Relaxed surfaces of CuAsSe (Pnma)

Miller indices refer to the conventional cell with roughly a = 11.7 Å, b = 3.9 Å, c = 5.6 Å. A slab's termination, or an adsorbate's site, needn't be the most stable one. Unless it was free, the lattice is the bulk crystal's, which may come from another functional.

A (100) slab with As2Se2 beyond the crystal's formula (12 As, 10 Cu and 12 Se atoms), relaxed in r2SCAN:
34
Lattice="5.5792 0 0 0 7.8444 0 0 0 29.842" pbc="T T F"
Se 0.708 2.786 7.27
Se 0.705 7.021 7.276
Cu 5.493 4.903 7.599
As 3.592 0.979 8.789
As 3.501 4.902 8.863
As 1.95 2.885 9.245
As 1.95 6.919 9.248
Se 4.665 0.98 10.956
Se 4.666 4.903 10.981
Cu 0.445 2.939 11.082
Cu 0.446 6.866 11.087
Cu 3.271 0.98 12.913
Cu 3.269 4.903 12.931
Se 1.902 2.941 12.967
Se 1.902 6.864 12.974
As 4.793 0.979 14.717
As 4.794 4.904 14.726
As 0.785 2.94 15.116
As 0.787 6.865 15.125
Se 3.678 0.98 16.868
Cu 2.31 2.941 16.911
Se 3.677 4.903 16.875
Cu 2.308 6.864 16.929
Cu 5.134 0.978 18.755
Cu 5.134 4.906 18.76
Se 0.913 2.942 18.861
Se 0.914 6.864 18.886
As 3.629 0.925 20.594
As 3.63 4.959 20.597
As 2.079 2.942 20.979
As 1.987 6.865 21.053
Cu 0.087 2.942 22.243
Se 4.874 0.823 22.566
Se 4.871 5.058 22.572

A (100) slab (4 As, 4 Cu and 4 Se atoms), relaxed in r2SCAN:
12
Lattice="3.9222 0 0 0 5.5792 0 0 0 23.9661" pbc="T T F"
Se 0.981 0.948 7.019
Cu 2.942 5.364 7.525
As 2.942 3.49 8.873
As 0.981 1.915 9.209
Cu 0.981 0.408 11.024
Se 2.942 4.613 11.012
Cu 2.942 3.198 12.942
Se 0.981 1.824 12.954
As 2.942 4.705 14.757
As 0.981 0.701 15.093
Cu 0.981 2.575 16.441
Se 2.942 3.738 16.947

A (100) slab with As4Se6 beyond the crystal's formula (12 As, 8 Cu and 14 Se atoms), relaxed in r2SCAN:
34
Lattice="6.8199 0 0 2.3086 6.4173 0 0 0 33.7132" pbc="T T F"
Se 5.378 4.991 8.063
Se 5.747 2.932 9.126
Se 3.566 6.022 9.141
As 2.389 2.878 10.711
As 6.968 6.099 10.762
As 2.244 0.393 11.226
As 6.819 3.584 11.216
Se 5.515 0.282 12.946
Se 3.275 3.503 12.883
Cu 5.534 2.684 12.973
Cu 3.273 5.907 12.987
Cu 2.131 2.696 14.84
Se 2.12 0.299 14.914
Se 6.692 3.499 14.894
Cu 6.672 5.89 14.888
As 5.613 0.35 16.673
As 3.36 3.561 16.651
As 5.772 2.859 17.04
As 3.512 6.065 17.062
Se 2.444 2.91 18.799
Cu 7.02 3.736 18.825
Se 7.001 6.127 18.819
Cu 2.434 0.513 18.873
Cu 5.85 0.525 20.74
Cu 3.6 3.718 20.726
Se 5.869 2.927 20.767
Se 3.597 6.123 20.831
As 2.32 2.815 22.487
As 6.874 6.042 22.497
As 2.175 0.33 23.003
As 6.725 3.527 22.951
Se 5.637 0.277 24.587
Se 3.307 3.604 24.572
Se 8.314 4.635 25.65

A (100) slab with As2 beyond the crystal's formula (12 As, 10 Cu and 10 Se atoms), relaxed in r2SCAN:
32
Lattice="3.9222 0 0 0 11.1585 0 0 0 29.842" pbc="T T F"
Se 0.981 6.469 7.178
Cu 2.942 5.337 7.704
As 2.942 9.187 8.853
As 0.981 1.87 8.963
As 2.942 3.401 8.992
As 0.981 7.603 9.286
Cu 0.981 0.543 10.906
Se 2.942 10.298 10.988
Se 2.942 4.716 11.084
Cu 0.981 6.052 11.083
Se 0.981 1.9 12.895
Cu 2.942 8.868 12.918
Cu 2.942 3.254 12.958
Se 0.981 7.512 12.984
As 2.942 10.388 14.726
As 2.942 4.76 14.775
As 0.981 0.819 15.067
As 0.981 6.349 15.116
Cu 0.981 2.325 16.884
Se 2.942 3.679 16.947
Cu 0.981 7.87 16.924
Se 2.942 9.225 16.858
Se 0.981 0.863 18.758
Cu 2.942 10.686 18.759
Cu 2.942 5.036 18.936
Se 0.981 6.44 18.854
As 2.942 9.135 20.556
As 0.981 2.178 20.85
As 2.942 3.71 20.879
As 0.981 7.551 20.989
Cu 0.981 0.242 22.138
Se 2.942 10.268 22.664

A (100) slab with As2Se2 beyond the crystal's formula (12 As, 10 Cu and 12 Se atoms), relaxed in r2SCAN:
34
Lattice="5.5792 0 0 0 7.8444 0 0 0 32.1295" pbc="T T F"
As 2.484 2.368 8.032
As 2.851 4.674 8.362
Se 4.363 1.23 8.969
Se 4.993 4.986 9.242
Cu 0.452 2.86 9.423
Cu 3.316 4.937 10.982
Cu 3.335 0.965 11.11
Se 1.916 6.895 11.152
Se 1.942 2.928 11.321
As 4.825 0.956 12.927
As 4.791 4.9 12.902
As 0.846 6.84 13.272
As 0.769 2.945 13.397
Se 3.677 0.967 15.069
Se 3.688 4.917 15.057
Cu 2.304 6.861 15.127
Cu 2.347 2.948 15.164
Cu 5.093 0.984 17.002
Cu 5.137 4.897 16.965
Se 0.898 2.928 17.072
Se 0.888 6.877 17.061
As 3.559 4.9 18.732
As 3.635 1.004 18.858
As 2.002 2.945 19.227
As 2.036 6.888 19.203
Se 4.731 4.916 20.809
Se 4.705 0.95 20.977
Cu 0.546 6.879 21.02
Cu 0.526 2.907 21.148
Cu 3.242 4.984 22.707
Se 2.204 2.859 22.887
Se 1.573 6.614 23.161
As 0.061 3.17 23.767
As 5.273 5.477 24.098

A (100) slab with Se2 beyond the crystal's formula (10 As, 10 Cu and 12 Se atoms), relaxed in r2SCAN:
32
Lattice="5.5792 0 0 0 7.8444 0 0 0 31.4056" pbc="T T F"
As 2.965 6.843 8.04
Se 4.439 0.73 8.675
Se 4.446 5.121 8.688
Cu 0.62 6.849 9.101
Cu 3.228 1.059 10.727
Se 1.777 2.943 10.734
Cu 3.231 4.826 10.744
Se 1.93 6.864 11.041
As 4.745 1.012 12.549
As 4.743 4.872 12.573
As 0.794 2.941 12.904
As 0.658 6.866 13.061
Se 3.615 0.996 14.695
Se 3.606 4.888 14.72
Cu 2.237 2.939 14.758
Cu 2.27 6.866 14.795
Cu 5.06 0.978 16.611
Cu 5.027 4.905 16.647
Se 0.817 2.956 16.686
Se 0.825 6.848 16.711
As 3.448 0.979 18.345
As 3.584 4.904 18.501
As 1.953 2.973 18.833
As 1.956 6.832 18.857
Se 4.72 0.981 20.365
Cu 0.442 3.018 20.662
Se 4.567 4.901 20.672
Cu 0.439 6.786 20.679
Cu 3.41 0.996 22.304
Se 1.657 2.723 22.718
Se 1.65 7.115 22.73
As 0.176 1.001 23.365

A (100) slab with As4Se2 beyond the crystal's formula (12 As, 8 Cu and 10 Se atoms), relaxed in r2SCAN:
30
Lattice="6.8199 0 0 2.3086 6.4173 0 0 0 29.8219" pbc="T T F"
Se 2.279 1.172 7.652
As 3.443 3.304 8.815
As 5.681 0.413 8.876
As 5.827 2.815 9.017
As 3.599 6.277 9.284
Cu 6.953 3.711 10.896
Se 2.412 2.943 11.008
Se 7.017 6.1 11.025
Cu 2.508 0.582 11.196
Cu 5.835 0.517 12.94
Se 5.851 2.899 12.874
Cu 3.629 3.726 12.888
Se 3.57 6.107 13.01
As 2.363 2.857 14.69
As 6.939 6.08 14.782
As 6.754 3.546 15.04
As 2.201 0.351 15.132
Se 3.303 3.519 16.812
Se 5.533 0.309 16.947
Cu 5.549 2.691 16.882
Cu 3.244 5.9 16.934
Cu 2.056 2.627 18.626
Se 2.152 0.265 18.814
Se 6.676 3.526 18.797
Cu 6.74 5.915 18.926
As 3.274 3.349 20.538
As 5.557 0.394 20.805
As 5.703 2.795 20.946
As 3.43 6.322 21.007
Se 2.286 2.036 22.17

A (100) slab with Cu2Se2 beyond the crystal's formula (4 As, 6 Cu and 6 Se atoms), relaxed in r2SCAN:
16
Lattice="3.9222 0 0 0 5.5792 0 0 0 27.8374" pbc="T T F"
Se 2.942 3.67 6.927
Cu 0.981 2.697 7.621
Cu 2.942 4.958 8.866
Se 0.981 0.8 9.034
As 2.942 3.552 10.782
As 0.981 1.955 11.151
Se 2.942 4.649 12.949
Cu 0.981 0.434 12.958
Se 0.981 1.859 14.888
Cu 2.942 3.223 14.88
As 2.942 4.744 16.686
As 0.981 0.762 17.055
Se 2.942 3.589 18.803
Cu 0.981 2.169 18.972
Cu 2.942 5.487 20.216
Se 0.981 0.88 20.91

A (011) slab (16 As, 16 Cu and 16 Se atoms), relaxed in r2SCAN+rVV10:
48
Lattice="6.7835 0 0 0 11.7077 0 0 0 24.7516" pbc="T T F"
As 6.716 6.085 7.051
As 3.324 11.476 7.051
Se 3.496 7.813 7.229
Se 0.104 9.748 7.229
Cu 6.627 1.953 7.706
Cu 3.235 3.901 7.706
Se 4.326 1.855 7.81
Se 0.935 3.999 7.81
As 1.117 0.05 8.001
As 4.509 5.804 8.001
Cu 1.238 7.796 8.029
Cu 4.63 9.766 8.029
Cu 4.385 1.987 10.19
Cu 0.993 3.867 10.19
Se 1.286 7.796 10.44
Se 4.678 9.766 10.44
As 4.615 6.077 10.495
As 1.223 11.485 10.495
As 5.609 0.183 11.122
Se 2.143 1.954 11.057
Se 5.535 3.9 11.057
As 2.218 5.671 11.122
Cu 5.863 7.887 11.321
Cu 2.471 9.675 11.321
Cu 2.134 2.033 13.43
Cu 5.525 3.821 13.43
As 2.387 6.037 13.629
As 5.779 11.525 13.629
Se 5.853 7.808 13.695
Se 2.461 9.754 13.695
As 3.382 0.223 14.257
Se 6.71 1.942 14.312
Se 3.319 3.912 14.312
As 6.773 5.631 14.257
Cu 3.611 7.841 14.561
Cu 0.22 9.721 14.561
Cu 6.758 1.942 16.723
Cu 3.366 3.912 16.723
As 0.096 5.904 16.75
As 3.487 11.658 16.75
Se 3.67 7.709 16.942
Se 0.278 9.853 16.942
Cu 1.37 7.807 17.046
Cu 4.761 9.755 17.046
Se 4.501 1.96 17.522
Se 1.109 3.894 17.522
As 1.281 0.232 17.701
As 4.673 5.622 17.701
